Relaxed structures: K2Ag2TiS4

In K2Ag2TiS4, one Ti atom in 4 was replaced by Ga or Ta. All runs used one cell of 36 atoms, in which the atoms and the lattice relaxed.

K2Ag2TiS4 (C222), relaxed in PBEsol (our DFT code):
{"group": "C222", "cell": {"a": 5.849, "b": 12.778, "c": 5.824}, "sites": [["Ag", "2a", 0, 0, 0], ["Ag", "2c", 0, 0.5, 0.5], ["K", "4k", 0.25, 0.25, 0.2594], ["S", "8l", 0.2198, 0.3907, 0.7802], ["Ti", "2b", 0, 0.5, 0]]}

K2Ag2TiS4 (C222), relaxed in SOGGA (VASP):
{"group": "C222", "cell": {"a": 5.818, "b": 12.712, "c": 5.794}, "sites": [["Ag", "2a", 0, 0, 0], ["Ag", "2c", 0, 0.5, 0.5], ["K", "4k", 0.25, 0.25, 0.2601], ["S", "8l", 0.221, 0.3905, 0.7792], ["Ti", "2b", 0, 0.5, 0]]}

K2Ag2TiS4 (started in C222), relaxed in r2SCAN+D3(BJ) (our DFT code):
{"group": "C2", "cell": {"a": 5.884, "b": 12.799, "c": 5.848, "beta": 90.0}, "sites": [["Ag", "2a", 0, 0, 0], ["Ag", "2b", 0, 0.5, 0.5], ["K", "4c", 0.2499, 0.75, 0.7366], ["S", "4c", 0.2183, 0.3898, 0.7817], ["S", "4c", 0.2183, 0.6102, 0.2183], ["Ti", "2a", 0, 0.5, 0]]}

K2Ag2TiS4 (C222), relaxed in HSE06 (our DFT code):
{"group": "C222", "cell": {"a": 5.997, "b": 13.078, "c": 5.968}, "sites": [["Ag", "2b", 0, 0.5, 0], ["Ag", "2d", 0, 0, 0.5], ["K", "4k", 0.25, 0.25, 0.7471], ["S", "8l", 0.2129, 0.1069, 0.2134], ["Ti", "2a", 0, 0, 0]]}

Ga substituting for Ti in K2Ag2TiS4 (C222), 1 in 4, relaxed in r2SCAN (our DFT code):
36
Lattice="2.9834 -6.4692 5.9471 2.9834 6.4692 5.9471 -11.9288 0 -0.0024" pbc="T T T"
Ag -0.063 -0.002 0.012
S -10.235 -1.376 1.32
S -7.645 1.388 1.304
S -1.721 1.409 1.295
Ag -2.987 -0.022 2.964
Ag -8.933 0.024 3.062
K -4.488 -3.343 4.443
K 1.577 -3.276 4.386
K -1.555 3.287 4.382
K -7.459 3.333 4.457
S -4.277 1.391 4.629
S -1.26 -5.06 4.651
S -7.652 -1.396 4.694
S -1.695 -1.414 4.65
S 1.701 1.416 4.718
S 1.275 5.052 4.667
Ga -5.963 -6.468 5.945
Ag -5.963 0.017 5.945
Ti -2.985 -0.001 5.912
Ag 0.001 -0.019 5.947
Ti 0.001 6.468 5.947
Ti 2.987 -0.001 5.982
S -4.274 -1.396 7.197
S 1.697 -1.414 7.243
S -1.699 1.416 7.175
S -1.273 5.052 7.226
S -7.649 1.391 7.261
K -7.439 -3.343 7.448
K -4.468 3.333 7.434
K -1.574 -3.276 7.507
K 1.558 3.287 7.511
Ag -2.993 0.024 8.829
Ag 2.989 -0.022 8.929
S -1.692 -1.376 10.57
S -4.281 1.388 10.587
Ag 0.066 -0.002 11.881

Ga substituting for Ti in K2Ag2TiS4 (C222), 1 in 4, relaxed in PBEsol (our DFT code):
36
Lattice="2.9379 -6.3629 5.8643 2.9379 6.3629 5.8643 -11.7437 0 -0.0041" pbc="T T T"
Ag -0.062 0 0.003
S -10.099 -1.373 1.319
S -7.507 1.386 1.308
S -1.673 1.397 1.292
Ag -2.938 -0.021 2.921
Ag -8.801 0.021 3.02
K 1.54 -3.214 4.326
K -1.526 3.229 4.322
K -4.415 -3.283 4.381
K -7.332 3.268 4.392
S -4.231 1.378 4.546
S -7.518 -1.387 4.609
S -1.645 -1.401 4.567
S 1.659 1.41 4.637
S 1.274 4.955 4.583
Ti -2.937 0 5.827
Ga -5.87 -6.36 5.861
Ag -5.87 0.008 5.861
Ag 0.002 -0.011 5.863
Ti 2.941 0 5.9
Ti 0.002 6.36 5.863
S -4.221 -1.387 7.113
S -1.655 1.41 7.089
S -1.27 4.955 7.143
S 1.649 -1.401 7.159
S -7.508 1.378 7.177
K -7.325 -3.283 7.342
K -4.407 3.268 7.331
K -1.535 -3.214 7.4
K 1.53 3.229 7.405
Ag -2.939 0.021 8.703
Ag 2.942 -0.021 8.805
S -1.64 -1.373 10.403
S -4.232 1.386 10.415
S 1.677 1.397 10.435
Ag 0.066 0 11.724

Ga substituting for Ti in K2Ag2TiS4 (C222), 1 in 4, relaxed in SOGGA (VASP):
36
Lattice="2.9213 -6.3323 5.8295 2.9213 6.3323 5.8295 -11.6782 0 -0.0036" pbc="T T T"
Ag -0.059 -0.001 0.002
S -10.048 -1.374 1.312
S -7.461 1.387 1.302
S -1.656 1.393 1.29
Ag -2.921 -0.02 2.906
Ag -8.753 0.02 2.996
K -4.39 -3.263 4.347
K 1.527 -3.197 4.297
K -1.512 3.21 4.293
K -7.295 3.249 4.356
S -1.631 -1.398 4.537
S -4.213 1.375 4.516
S 1.274 4.93 4.549
S -7.468 -1.381 4.572
S 1.64 1.405 4.599
Ga -5.837 -6.329 5.827
Ag -5.837 0.009 5.827
Ti -2.92 0 5.797
Ag 0.002 -0.012 5.829
Ti 0.002 6.329 5.829
Ti 2.924 0 5.861
S -4.206 -1.381 7.082
S 1.634 -1.398 7.12
S -7.462 1.375 7.138
S -1.637 1.405 7.059
S -1.27 4.93 7.108
K -7.285 -3.263 7.307
K -4.38 3.249 7.298
K -1.524 -3.197 7.361
K 1.516 3.21 7.364
Ag -2.922 0.02 8.658
Ag 2.924 -0.02 8.751
S -1.627 -1.374 10.341
S -4.214 1.387 10.351
S 1.659 1.393 10.367
Ag 0.063 -0.001 11.655

Ga substituting for Ti in K2Ag2TiS4 (C222), 1 in 4, relaxed in r2SCAN+D3(BJ) (our DFT code):
36
Lattice="2.9544 -6.3796 5.8763 2.9544 6.3796 5.8763 -11.8088 0 -0.0044" pbc="T T T"
Ag -0.058 -0.001 0.009
S -10.143 -1.392 1.305
Ag -2.955 -0.025 2.932
Ag -8.847 0.026 3.008
K 1.552 -3.225 4.304
K -1.529 3.232 4.305
K -4.438 -3.281 4.359
K -7.379 3.273 4.366
S -7.201 -4.972 4.58
S -1.257 -4.969 4.584
S -7.562 -1.396 4.615
S -1.669 -1.421 4.593
S -4.241 1.395 4.569
S 1.67 1.42 4.645
S 1.275 4.958 4.6
Ti -2.953 0 5.85
Ga -5.902 -6.376 5.873
Ag -5.902 0.014 5.873
Ag 0.002 -0.019 5.875
Ti 2.957 0 5.901
Ti 0.002 6.377 5.875
S -4.243 -1.396 7.131
S -1.666 1.42 7.105
S -4.603 -4.972 7.166
S 1.261 -4.969 7.166
S 1.673 -1.421 7.157
S -7.563 1.395 7.177
S -1.27 4.958 7.151
K -7.366 -3.281 7.387
K -1.548 -3.225 7.446
K 1.534 3.232 7.446
K -4.425 3.273 7.38
Ag -2.958 0.026 8.738
Ag 2.96 -0.025 8.818
S -1.662 -1.392 10.441
Ag 0.063 -0.001 11.741

Ga substituting for Ti in K2Ag2TiS4 (C222), 1 in 4, relaxed in HSE06 (our DFT code):
36
Lattice="3.0028 -6.5344 5.9994 3.0028 6.5344 5.9994 -12.0163 0 0.0026" pbc="T T T"
Ga -9.012 -0.001 0.002
Ti -3.004 0 0.001
Ag -0.054 -0.003 0.02
S -10.294 -1.377 1.328
S -7.714 1.381 1.309
Ag -3.009 -0.021 2.99
Ag -9.001 0.023 3.091
K -4.54 -3.386 4.524
K 1.609 -3.323 4.455
K -1.579 3.33 4.451
K -7.521 3.38 4.538
S -1.252 -5.131 4.713
S -1.731 -1.408 4.708
S -4.289 1.385 4.687
S 1.263 5.127 4.731
S -7.731 -1.388 4.765
S 1.733 1.409 4.783
Ag -6.009 0.025 6.001
Ti -3.009 -0.001 5.962
Ag -0.001 -0.02 6
Ti 3.007 -0.001 6.038
S -4.288 -1.388 7.237
S -1.736 1.409 7.218
S 1.249 -5.131 7.287
S 1.728 -1.408 7.292
S -7.73 1.385 7.316
S -1.266 5.127 7.269
K -7.479 -3.386 7.479
K -1.611 -3.323 7.545
K 1.576 3.33 7.55
K -4.498 3.38 7.465
Ag -3.018 0.023 8.912
Ag 3.006 -0.021 9.01
S -1.725 -1.377 10.675
S -4.304 1.381 10.694
Ag 0.052 -0.003 11.98

Ta substituting for Ti in K2Ag2TiS4 (C222), 1 in 4, relaxed in r2SCAN (our DFT code):
36
Lattice="2.9743 -6.5393 5.8786 2.9743 6.5393 5.8786 -11.8994 0 0.0012" pbc="T T T"
Ag -0.018 -0.001 0.003
Ag -8.918 -0.012 2.95
Ag -2.981 0.012 2.937
K -4.463 -3.171 4.31
K 1.42 -3.236 4.394
K -7.447 3.208 4.351
K -1.418 3.203 4.357
S -7.256 -5.093 4.611
S -1.296 -5.115 4.608
S -7.634 -1.438 4.601
S -1.682 -1.416 4.597
S -4.265 1.433 4.61
S 1.681 1.419 4.586
S -4.647 5.094 4.615
S 1.296 5.113 4.604
Ta -5.95 -6.534 5.879
Ag -5.95 0.001 5.879
Ti -2.974 0 5.88
Ag -0.001 -0.001 5.879
Ti 2.973 0 5.878
Ti -0.001 6.535 5.879
S -4.644 -5.093 7.148
S 1.294 -5.115 7.15
S -7.635 1.433 7.149
S -7.254 5.094 7.144
S -4.266 -1.438 7.158
S 1.681 -1.416 7.161
S -1.682 1.419 7.172
S -1.297 5.113 7.154
K -7.438 -3.171 7.449
K -1.421 -3.236 7.364
K -4.454 3.208 7.408
K 1.417 3.203 7.401
Ag -2.982 -0.012 8.809
Ag 2.98 0.012 8.82
Ag 0.017 -0.001 11.755

Ta substituting for Ti in K2Ag2TiS4 (C222), 1 in 4, relaxed in PBEsol (our DFT code):
36
Lattice="2.9272 -6.4339 5.8064 2.9272 6.4339 5.8064 -11.7073 0 -0.0006" pbc="T T T"
Ag -0.012 -0.001 0.004
Ag -8.772 -0.01 2.913
Ag -2.933 0.01 2.899
K 1.407 -3.189 4.345
K -4.39 -3.123 4.256
K -7.332 3.163 4.299
K -1.389 3.151 4.302
S -7.156 -4.997 4.53
S -1.292 -5.023 4.535
S -7.49 -1.422 4.532
S -1.638 -1.405 4.52
S -4.212 1.422 4.533
S 1.636 1.404 4.519
S -4.555 5 4.531
S 1.296 5.02 4.533
Ta -5.853 -6.429 5.806
Ag -5.853 0.008 5.806
Ti -2.925 0 5.802
Ag 0 -0.008 5.806
Ti 2.926 0 5.81
Ti 0 6.429 5.806
S -4.551 -4.997 7.082
S 1.293 -5.023 7.078
S -4.216 -1.422 7.08
S 1.639 -1.405 7.092
S -7.494 1.422 7.079
S -1.635 1.404 7.093
S -7.151 5 7.081
S -1.296 5.02 7.08
K -1.406 -3.189 7.268
K -4.374 3.163 7.313
K 1.389 3.151 7.311
K -7.316 -3.123 7.356
Ag -2.934 -0.01 8.699
Ag 2.934 0.01 8.714
Ag 0.012 -0.001 11.608

Ta substituting for Ti in K2Ag2TiS4 (C222), 1 in 4, relaxed in SOGGA (VASP):
36
Lattice="2.9115 -6.4011 5.7786 2.9115 6.4011 5.7786 -11.6446 0 -0.0008" pbc="T T T"
Ag -0.011 -0.001 0.005
S -4.207 -1.409 1.273
S -1.619 1.407 1.271
Ag -8.724 -0.01 2.9
Ag -2.917 0.009 2.884
K -4.364 -3.113 4.234
K 1.399 -3.173 4.317
K -1.388 3.139 4.279
K -7.295 3.151 4.279
S -7.125 -4.97 4.501
S -7.444 -1.418 4.505
S -1.621 -1.4 4.492
S -4.197 1.416 4.504
S 1.621 1.4 4.493
S -4.523 4.972 4.502
S 1.296 4.992 4.506
Ta -5.822 -6.396 5.778
Ag -5.822 0.007 5.778
Ti -2.91 0 5.774
Ag 0 -0.006 5.778
Ti 2.91 0 5.783
Ti 0 6.397 5.778
S -4.519 -4.97 7.055
S -4.2 -1.418 7.051
S 1.622 -1.4 7.065
S -7.446 1.416 7.052
S -1.62 1.4 7.064
S -7.12 4.972 7.054
K -1.399 -3.173 7.24
K -7.28 -3.113 7.322
K 1.389 3.139 7.278
K -4.348 3.151 7.277
Ag -2.919 -0.01 8.656
Ag 2.918 0.009 8.673
S 1.62 1.407 10.285
Ag 0.012 -0.001 11.552

Ta substituting for Ti in K2Ag2TiS4 (C222), 1 in 4, relaxed in r2SCAN+D3(BJ) (our DFT code):
36
Lattice="2.9451 -6.4434 5.8199 2.9451 6.4434 5.8199 -11.7803 0 0" pbc="T T T"
Ag -0.017 -0.002 0.009
Ag -8.826 -0.012 2.921
Ag -2.954 0.013 2.907
K -4.413 -3.14 4.243
K 1.413 -3.191 4.323
K -7.371 3.168 4.277
K -1.407 3.163 4.287
S -7.547 -1.442 4.549
S -1.655 -1.417 4.538
S 1.655 1.421 4.533
S -7.195 -4.996 4.555
S -1.292 -5.014 4.552
S -4.234 1.439 4.554
S -4.59 4.994 4.557
S 1.295 5.016 4.551
Ta -5.89 -6.44 5.82
Ag -5.89 0.001 5.82
Ti -2.945 0 5.818
Ag 0 -0.001 5.82
Ti 2.945 0 5.821
Ti 0 6.441 5.82
S -4.585 -4.996 7.085
S 1.292 -5.014 7.088
S -4.234 -1.442 7.091
S 1.655 -1.417 7.101
S -7.547 1.439 7.086
S -1.655 1.421 7.107
S -7.19 4.994 7.083
S -1.295 5.016 7.089
K -1.413 -3.191 7.317
K -7.367 -3.14 7.397
K -4.41 3.168 7.363
K 1.407 3.163 7.353
Ag -2.954 -0.012 8.719
Ag 2.954 0.013 8.733
Ag 0.017 -0.002 11.631

Ta substituting for Ti in K2Ag2TiS4 (C222), 1 in 4, relaxed in HSE06 (our DFT code):
36
Lattice="3.0037 -6.5925 5.9336 3.0037 6.5925 5.9336 -12.0211 0 0.0032" pbc="T T T"
Ag -5.993 0 0.006
Ag -9.019 -0.009 2.97
Ag -3.006 0.007 2.969
K -4.512 -3.179 4.383
K -7.518 3.218 4.421
K -1.441 3.23 4.432
K 1.431 -3.264 4.464
S 1.717 1.41 4.646
S -1.287 -5.184 4.671
S -7.315 -5.141 4.676
S -7.737 -1.419 4.658
S -1.723 -1.408 4.669
S -4.283 1.416 4.677
S -4.708 5.145 4.685
S 1.283 5.177 4.665
Ta -6.012 -6.586 5.936
Ag -6.012 -0.001 5.936
Ti -3.004 -0.001 5.943
Ag -0.002 0.004 5.934
Ti 3 -0.001 5.926
Ti -0.002 6.587 5.934
S 1.284 -5.184 7.198
S -4.71 -5.141 7.196
S -4.287 -1.419 7.214
S 1.719 -1.408 7.2
S -7.741 1.416 7.195
S -1.72 1.41 7.223
S -7.316 5.145 7.187
S -1.286 5.177 7.204
K -1.434 -3.264 7.405
K 1.438 3.23 7.437
K -7.512 -3.179 7.489
K -4.506 3.218 7.451
Ag -3.005 -0.009 8.902
Ag 3.003 0.007 8.9
Ag 5.99 0 11.862
